Relaxed crystal structures

ScMoSi (P-62m), relaxed in PBEsol:
{"group": "P-62m", "cell": {"a": 6.935, "c": 3.527}, "sites": [["Sc", "3g", 0.6042, 0, 0.5], ["Mo", "3f", 0.2602, 0, 0], ["Si", "2c", "1/3", "2/3", 0], ["Si", "1b", 0, 0, 0.5]]}
